Relaxed point defects in Cu2HgSiSe2S2 (C2)

Each is one defect in a periodic cell, named by the atoms that it adds and removes. Nearby atoms may have rearranged, and its site needn't be the most stable one. Unless it was free, the lattice is the bulk crystal's, which may come from another functional.

Se in place of one Cu atom (Cu11Hg6S12Se13Si6, charge +1), loosely relaxed in r2SCAN:
48
Lattice="3.3774 -8.4078 4.9871 3.3774 8.4078 4.9871 -5.1453 0 9.9773" pbc="T T T"
S 0.18 1.636 2.003
Cu 1.182 -2.879 3.587
Cu 1.058 2.912 3.687
Se -0.456 -1.132 4.157
Hg 3.512 0.225 5.311
Se 1.305 -4.037 5.725
Se 1.344 1.647 5.721
Cu -0.299 -0.053 6.313
S -2.112 1.219 6.886
S 3.878 -1.622 7.038
S 3.845 4.051 6.998
Si 2.048 -8.235 7.444
Si 2.086 -2.724 7.458
Si 2.084 2.917 7.48
S 0.299 -1.597 7.856
S 0.329 4.033 8.008
Cu -1.504 -2.89 8.448
Cu -1.442 2.671 8.47
Cu 4.481 -0.072 8.597
Se -3.045 -1.17 9.102
Se 2.778 1.563 9.219
Se 2.757 -3.904 9.304
Hg 0.768 -5.548 9.881
Hg 0.83 -0.114 9.872
Hg 0.878 5.749 9.925
Se -1.216 -3.974 10.677
Se 4.781 -1.196 10.714
Se -1.305 1.525 10.778
Cu 3.012 2.703 11.331
Cu 3.114 -2.82 11.447
S 1.213 3.996 11.9
S 1.295 -1.548 11.97
Se -2.876 0.244 12.18
Si -0.365 -2.805 12.449
Si -0.535 2.935 12.523
S 3.637 1.23 12.93
S -2.252 4.095 12.999
S -1.989 -1.774 13.338
Cu 1.881 -0.066 13.554
Se 0.357 -4.102 14.211
Se 0.284 1.634 14.223
Hg -1.878 -5.452 14.619
Hg -1.611 5.764 14.991
Se 2.143 -1.246 15.617
Cu 0.505 -2.908 16.325
Cu 0.515 2.785 16.368
Si 2.911 0.045 17.354
S 1.124 1.17 17.84

Se in place of one Cu atom (Cu11Hg6S12Se13Si6, charge -1), relaxed in r2SCAN:
48
Lattice="3.3774 -8.4078 4.9871 3.3774 8.4078 4.9871 -5.1453 0 9.9773" pbc="T T T"
S 0.289 1.276 2.2
Cu 1.095 -2.879 3.659
Cu 1.052 2.865 3.667
Se -0.677 -1.241 4.229
Hg 3.403 -5.758 5.068
Se 1.338 -4.159 5.691
Se 1.373 1.612 5.711
Cu -0.334 -0.029 6.292
S -2.137 1.24 6.889
S 3.784 -1.61 6.958
S 3.882 4.144 6.963
Si 2.051 -2.796 7.368
Si 2.159 2.965 7.41
S 0.241 -1.697 7.724
S 0.423 4.187 7.785
Cu -1.233 2.728 8.321
Cu 4.402 -0.024 8.457
Cu -1.647 -2.784 8.629
Se 2.823 1.661 9.114
Se 2.678 -3.967 9.239
Se -3.031 -0.946 9.353
Hg 0.688 -5.597 9.89
Hg 0.671 -0.87 10.026
Se 0.035 1.609 10.04
Hg 0.757 5.525 10.021
Se 4.691 -1.058 10.676
Se -1.19 -3.976 10.779
Cu 3.057 -2.696 11.248
Cu 2.868 2.734 11.345
Se -1.872 1.606 11.456
S 1.103 4.041 12.128
S 1.271 -1.685 12.294
Si -0.468 -8.31 12.485
Si 5.308 0.155 12.526
Si -0.486 -2.876 12.684
Si -0.711 3.008 12.776
S 3.5 1.236 12.944
S -2.21 -1.71 13.019
S -2.338 4.302 13.252
Cu 1.793 -0.023 13.742
Se 0.33 -4.248 14.331
Se 0.187 1.667 14.421
Hg -1.833 -0.007 14.858
Hg -1.625 5.974 15.148
Se 2.142 -1.258 15.783
Cu 0.432 -2.927 16.391
Cu 0.521 2.82 16.477
S 1.131 1.213 17.941

Se in place of one Cu atom (Cu11Hg6S12Se13Si6, atomic moments summing to 0.7 μB), loosely relaxed in r2SCAN:
48
Lattice="3.3774 -8.4078 4.9871 3.3774 8.4078 4.9871 -5.1453 0 9.9773" pbc="T T T"
S 0.196 1.577 2.011
Cu 1.136 -2.953 3.637
Cu 1.076 2.899 3.659
Se -0.517 -1.163 4.188
Hg 3.46 0.238 5.17
Se 1.338 1.671 5.729
Se 1.317 -4.057 5.778
Cu -0.309 -0.044 6.31
S -2.099 1.263 6.88
S 3.871 -1.586 6.993
S 3.859 4.076 6.96
Si 2.035 -8.235 7.449
Si 2.094 -2.685 7.467
Si 2.11 2.94 7.475
S 0.338 -1.535 7.9
S 0.369 4.075 7.968
Cu -1.487 -2.812 8.501
Cu -1.332 2.648 8.523
Cu 4.496 -0.066 8.562
Se -3.039 -1.086 9.137
Se 2.832 1.599 9.21
Se 2.787 -3.9 9.286
Hg 0.793 -5.55 9.847
Hg 0.733 0.085 9.907
Hg 0.859 5.713 9.973
Se -1.201 -3.988 10.653
Se 4.794 -1.178 10.694
Se -1.269 1.591 10.715
Cu 3.117 -2.791 11.413
Cu 2.994 2.696 11.374
S 1.277 -1.555 11.924
S 1.254 4.049 11.959
Si -0.451 -8.325 12.362
Si -0.337 -2.844 12.435
Se -3.217 -0.166 12.407
Si -0.515 2.927 12.423
S 3.609 1.194 12.948
S -2.235 4.083 12.963
S -1.957 -1.929 13.421
Cu 1.829 -0.099 13.537
Se 0.408 -4.122 14.194
Se 0.272 1.647 14.178
Hg -1.813 -5.461 14.686
Hg -1.597 5.778 14.934
Se 2.14 -1.223 15.628
Cu 0.492 -2.904 16.31
Cu 0.505 2.776 16.329
S 1.138 1.204 17.836

Se in place of one Cu atom (Cu11Hg6S12Se13Si6, charge +1), loosely relaxed in HSE06:
48
Lattice="3.3774 -8.4078 4.9871 3.3774 8.4078 4.9871 -5.1453 0 9.9773" pbc="T T T"
S 0.174 1.633 1.976
Cu 1.192 -2.855 3.582
Cu 1.071 2.904 3.691
Se -0.479 -1.133 4.142
Hg 3.51 0.223 5.311
Se 1.331 -4.03 5.725
Se 1.363 1.643 5.745
Cu -0.313 -0.044 6.316
S -2.15 1.216 6.872
S 3.855 -1.624 7.017
S 3.818 4.069 6.989
Si 2.057 -8.239 7.439
Si 2.083 -2.731 7.454
Si 2.084 2.925 7.483
S 0.31 -1.607 7.859
S 0.345 4.027 8.028
Cu -1.527 -2.894 8.441
Cu -1.454 2.663 8.459
Cu 4.467 -0.068 8.597
Se -3.057 -1.152 9.123
Se 2.755 1.575 9.216
Se 2.743 -3.916 9.283
Hg 0.766 -5.548 9.887
Hg 0.881 -0.151 9.853
Hg 0.865 5.753 9.91
Se -1.2 -3.98 10.684
Se 4.799 -1.195 10.722
Se -1.295 1.491 10.831
Cu 3.021 2.721 11.348
Cu 3.129 -2.823 11.448
S 1.176 3.989 11.874
S 1.285 -1.551 11.951
Se -2.902 0.228 12.129
Si -0.359 -2.807 12.442
Si -0.537 2.925 12.537
S 3.671 1.235 12.943
S -2.224 4.097 13.025
S -1.953 -1.747 13.327
Cu 1.887 -0.062 13.553
Se 0.34 -4.099 14.197
Se 0.274 1.637 14.227
Hg -1.865 -5.448 14.629
Hg -1.612 5.774 14.985
Se 2.159 -1.242 15.635
Cu 0.511 -2.909 16.332
Cu 0.501 2.796 16.379
Si 2.901 0.041 17.371
S 1.136 1.173 17.861

Se in place of one Cu atom (Cu11Hg6S12Se13Si6, atomic moments summing to 0.7 μB), loosely relaxed in HSE06:
48
Lattice="3.3774 -8.4078 4.9871 3.3774 8.4078 4.9871 -5.1453 0 9.9773" pbc="T T T"
S 0.211 1.539 1.988
Cu 1.121 -2.936 3.632
Cu 1.091 2.891 3.642
Se -0.542 -1.16 4.176
Hg 3.46 0.264 5.183
Se 1.349 1.676 5.743
Se 1.356 -4.05 5.78
Cu -0.311 -0.035 6.322
S -2.128 1.265 6.876
S 3.835 4.085 6.943
S 3.851 -1.575 6.974
Si 2.042 -8.245 7.445
Si 2.094 -2.683 7.466
Si 2.106 2.946 7.476
S 0.353 -1.535 7.919
S 0.376 4.066 7.994
Cu -1.504 -2.805 8.488
Cu -1.342 2.63 8.546
Cu 4.49 -0.052 8.564
Se -3.059 -1.069 9.156
Se 2.801 1.607 9.198
Se 2.77 -3.919 9.259
Hg 0.793 -5.546 9.852
Hg 0.734 0.092 9.908
Hg 0.84 5.71 9.959
Se -1.182 -3.989 10.65
Se 4.809 -1.184 10.699
Se -1.287 1.542 10.761
Cu 3.126 -2.801 11.409
Cu 3.007 2.714 11.366
S 1.265 -1.558 11.903
S 1.227 4.047 11.926
Si -0.457 -8.325 12.371
Si -0.342 -2.841 12.424
Se -3.173 -0.18 12.401
Si -0.516 2.914 12.422
S 3.639 1.204 12.954
S -2.201 4.088 12.978
S -1.946 -1.911 13.43
Cu 1.845 -0.106 13.539
Se 0.378 -4.122 14.172
Se 0.27 1.641 14.165
Hg -1.8 -5.47 14.713
Hg -1.604 5.783 14.928
Se 2.161 -1.231 15.651
Cu 0.485 -2.907 16.31
Cu 0.505 2.789 16.326
S 1.155 1.217 17.851

Se in place of one Cu atom (Cu11Hg6S12Se13Si6, charge -1), relaxed in HSE06:
48
Lattice="3.3774 -8.4078 4.9871 3.3774 8.4078 4.9871 -5.1453 0 9.9773" pbc="T T T"
S 0.303 1.247 2.174
Cu 1.11 -2.85 3.663
Cu 1.05 2.861 3.656
Se -0.692 -1.236 4.233
Hg 3.396 -5.759 5.073
Se 1.356 -4.161 5.689
Se 1.39 1.623 5.716
Cu -0.32 -0.021 6.311
S 3.757 -1.618 6.935
S -2.165 1.231 6.869
S 3.866 4.16 6.954
Si 2.053 -2.814 7.369
Si 2.164 2.963 7.417
S 0.264 -1.711 7.748
S 0.435 4.167 7.82
Cu -1.262 2.713 8.331
Cu 4.397 -0.032 8.449
Cu -1.66 -2.787 8.633
Se 2.806 1.655 9.11
Se 2.668 -3.977 9.228
Se -3.039 -0.935 9.365
Hg 0.687 -5.59 9.889
Hg 0.647 -0.849 10.027
Hg 0.747 5.541 10.009
Se 0.046 1.614 10.077
Se 4.705 -1.059 10.69
Se -1.175 -3.98 10.791
Cu 3.074 -2.717 11.256
Cu 2.872 2.739 11.337
Se -1.888 1.635 11.427
S 1.077 4.044 12.099
S 1.256 -1.699 12.263
Si -0.468 -8.326 12.488
Si 5.318 0.145 12.528
Si -0.487 -2.88 12.68
Si -0.711 3.012 12.767
S -2.179 -1.675 13.005
S 3.53 1.24 12.956
S -2.313 4.302 13.28
Cu 1.791 -0.024 13.729
Se 0.301 -4.248 14.328
Se 0.174 1.672 14.4
Hg -1.828 0.007 14.861
Hg -1.633 5.984 15.144
Se 2.151 -1.264 15.788
Cu 0.435 -2.933 16.403
Cu 0.527 2.82 16.486
S 1.154 1.203 17.957
